Relaxed structures: P63/mmc Zr(0001) on C2/m In2Ge2O7(110)

9 cells of Zr(0001) on 3 of In2Ge2O7(110), with [1-100] along [1-10]; the film is strained by +2.9% and −3.3% in the plane and −0.1% along its normal. The learned potential PET-MAD placed the film on the substrate, for up to three pairs of terminations. DFT then relaxed up to 6 Å on each side of the interface, with the rest of the substrate held and the rest of the film rigid, and the same atoms of each slab alone.

The interface (Ge24In24O84Zr45), relaxed in r2SCAN+rVV10:
177
Lattice="-0.714 5.485 0 -14.8155 0 0 0 0 46.08" pbc="T T F"
O -14.989 2.613 6.933
O -10.051 2.613 6.933
O -5.112 2.613 6.933
O -11.846 0.142 7.192
O -6.907 0.142 7.192
O -1.969 0.142 7.192
In -13.558 3.894 7.714
In -8.619 3.894 7.714
In -3.681 3.894 7.714
Ge -11.021 1.515 7.913
Ge -6.083 1.515 7.913
Ge -1.144 1.515 7.913
O -12.19 2.593 8.739
O -7.251 2.593 8.739
O -2.313 2.593 8.739
O -14.847 0.961 9.149
O -9.908 0.961 9.149
O -4.97 0.961 9.149
O -14.202 4.074 9.686
O -9.264 4.074 9.686
O -4.325 4.074 9.686
Ge -15.125 5.358 10.437
Ge -10.187 5.358 10.437
Ge -5.248 5.358 10.437
In -12.749 2.867 10.809
In -7.81 2.867 10.809
In -2.872 2.867 10.809
O -11.592 4.682 11.237
O -6.653 4.682 11.237
O -1.715 4.682 11.237
O -13.474 0.969 11.437
O -8.535 0.969 11.437
O -3.597 0.969 11.437
O -11.312 2.071 12.321
O -6.374 2.071 12.321
O -1.435 2.071 12.321
O -13.949 3.906 12.305
O -9.011 3.906 12.305
O -4.072 3.906 12.305
In -12.019 0.142 12.847
In -7.081 0.142 12.847
In -2.142 0.142 12.847
Ge -10.341 3.225 13.223
Ge -5.402 3.225 13.223
Ge -0.464 3.225 13.223
O -11.312 4.422 14.066
O -6.374 4.422 14.066
O -1.435 4.422 14.066
O -14.488 2.309 14.456
O -9.55 2.309 14.456
O -4.611 2.309 14.456
O -12.726 0.197 14.846
O -7.787 0.197 14.846
O -2.849 0.197 14.846
Ge -13.697 1.394 15.689
Ge -8.759 1.394 15.689
Ge -3.82 1.394 15.689
In -12.019 4.477 16.065
In -7.081 4.477 16.065
In -2.142 4.477 16.065
O -10.089 0.713 16.607
O -5.151 0.713 16.607
O -0.212 0.713 16.607
O -12.726 2.547 16.591
O -7.787 2.547 16.591
O -2.849 2.547 16.591
O -12.521 0.009 17.555
O -7.582 0.009 17.555
O -2.644 0.009 17.555
O -10.598 3.659 17.571
O -5.66 3.659 17.571
O -0.721 3.659 17.571
In -11.305 1.73 18.097
In -6.367 1.73 18.097
In -1.428 1.73 18.097
Ge -14.565 4.813 18.473
Ge -9.627 4.813 18.473
Ge -4.688 4.813 18.473
O -14.823 0.525 19.316
O -9.884 0.525 19.316
O -4.946 0.525 19.316
O -13.774 3.897 19.706
O -8.836 3.897 19.706
O -3.897 3.897 19.706
O -12.012 1.784 20.097
O -7.073 1.784 20.097
O -2.135 1.784 20.097
Ge -12.983 2.982 20.939
Ge -8.045 2.982 20.939
Ge -3.106 2.982 20.939
In -10.591 0.58 21.315
In -5.652 0.58 21.315
In -0.714 0.58 21.315
O -12.012 4.135 21.842
O -7.073 4.135 21.842
O -2.135 4.135 21.842
O -14.313 2.301 21.857
O -9.375 2.301 21.857
O -4.437 2.301 21.857
O -14.803 5.266 22.725
O -4.883 5.241 22.768
O -1.84 1.525 22.925
O -9.857 5.308 22.941
O -11.712 1.504 22.964
O -6.782 1.486 23.038
In -10.556 3.347 23.326
In -5.662 3.333 23.316
In -0.699 3.354 23.299
Ge -13.185 0.904 23.715
Ge -3.263 0.902 23.716
Ge -8.18 0.903 23.943
O -14.067 2.239 24.43
O -4.194 2.184 24.466
O -9.06 2.286 24.622
O -13.541 5.324 25.079
O -2.734 0.034 25.178
O -1.318 3.657 25.346
O -11.368 3.803 25.266
O -8.391 5.37 25.339
O -5.961 3.856 25.359
Ge -11.943 5.433 25.878
Ge -2.01 5.086 26.048
Ge -7.116 4.71 26.328
In -14.242 2.763 26.433
In -10.245 2.447 26.464
In -4.335 2.65 26.472
O -0.178 0.733 26.761
O -5.698 0.461 27.471
O -7.502 3.528 27.683
O -2.753 4.861 27.692
O -12.596 5.284 27.759
O -8.686 0.333 28.061
Zr -3.829 0.128 28.82
Zr -0.707 0.773 28.866
Zr -12.185 1.617 29.012
Zr -5.842 2.619 29.041
Zr -14.013 4.114 28.987
Zr -10.87 4.688 28.996
Zr -8.943 2.157 29.085
Zr -2.686 3.196 29.076
Zr -7.761 5.171 29.203
Zr -13.567 0.404 31.515
Zr -10.395 0.972 31.534
Zr -3.989 2.034 31.498
Zr -0.651 2.831 31.455
Zr -12.339 3.438 31.528
Zr -5.753 4.589 31.489
Zr -2.666 5.273 31.488
Zr -7.164 1.646 31.612
Zr -9.186 4.02 31.599
Zr -3.842 0.281 34.108
Zr -0.629 0.89 34.108
Zr -12.232 1.499 34.108
Zr -9.019 2.109 34.108
Zr -5.806 2.718 34.108
Zr -2.593 3.328 34.108
Zr -14.195 3.937 34.108
Zr -10.982 4.547 34.108
Zr -7.769 5.156 34.108
Zr -13.617 0.354 36.715
Zr -10.404 0.964 36.715
Zr -7.191 1.573 36.715
Zr -3.978 2.183 36.715
Zr -0.765 2.792 36.715
Zr -12.367 3.401 36.715
Zr -9.154 4.011 36.715
Zr -5.941 4.62 36.715
Zr -2.728 5.23 36.715
Zr -3.822 0.302 39.139
Zr -0.609 0.911 39.139
Zr -12.211 1.521 39.139
Zr -8.998 2.13 39.139
Zr -5.785 2.739 39.139
Zr -2.572 3.349 39.139
Zr -14.175 3.958 39.139
Zr -10.962 4.568 39.139
Zr -7.749 5.177 39.139

The strained slab of P63/mmc Zr(0001) alone (Zr45), relaxed in r2SCAN+rVV10:
45
Lattice="-0.714 5.485 0 -14.8155 0 0 0 0 24" pbc="T T F"
Zr -3.754 0.278 6.975
Zr -0.54 0.893 6.974
Zr -12.139 1.5 6.975
Zr -8.928 2.107 6.975
Zr -5.715 2.718 6.975
Zr -2.5 3.323 6.977
Zr -14.106 3.931 6.976
Zr -10.893 4.544 6.976
Zr -7.677 5.152 6.975
Zr -13.527 0.357 9.381
Zr -10.313 0.967 9.383
Zr -7.1 1.577 9.382
Zr -3.888 2.185 9.384
Zr -0.673 2.795 9.386
Zr -12.276 3.405 9.385
Zr -9.064 4.015 9.384
Zr -5.85 4.624 9.384
Zr -2.638 5.234 9.382
Zr -3.79 0.268 12.002
Zr -0.577 0.878 12.002
Zr -12.179 1.487 12.002
Zr -8.966 2.096 12.002
Zr -5.753 2.706 12.002
Zr -2.54 3.315 12.002
Zr -14.143 3.925 12.002
Zr -10.93 4.534 12.002
Zr -7.717 5.144 12.002
Zr -13.564 0.342 14.608
Zr -10.351 0.951 14.608
Zr -7.138 1.561 14.608
Zr -3.925 2.17 14.608
Zr -0.712 2.78 14.608
Zr -12.315 3.389 14.608
Zr -9.101 3.998 14.608
Zr -5.888 4.608 14.608
Zr -2.675 5.217 14.608
Zr -3.769 0.289 17.032
Zr -0.556 0.899 17.032
Zr -12.159 1.508 17.032
Zr -8.945 2.118 17.032
Zr -5.733 2.727 17.032
Zr -2.519 3.337 17.032
Zr -14.122 3.946 17.032
Zr -10.909 4.556 17.032
Zr -7.696 5.165 17.032
